Relaxed crystal structures

CaMgZnP2 (P3m1), relaxed in r2SCAN+rVV10:
{"group": "P3m1", "cell": {"a": 4.106, "c": 6.853}, "sites": [["Mg", "1a", 0, 0, 0], ["Ca", "1b", "1/3", "2/3", 0.3736], ["Zn", "1c", "2/3", "1/3", 0.7393], ["P", "1a", 0, 0, 0.6284], ["P", "1c", "2/3", "1/3", 0.1153]]}

Rb2GeP2 (Ibam), relaxed in r2SCAN+rVV10:
{"group": "Ibam", "cell": {"a": 7.103, "b": 13.519, "c": 6.334}, "sites": [["Rb", "8j", 0.1613, 0.3538, 0], ["Ge", "4a", 0, 0, 0.25], ["P", "8j", 0.1645, 0.0957, 0]]}
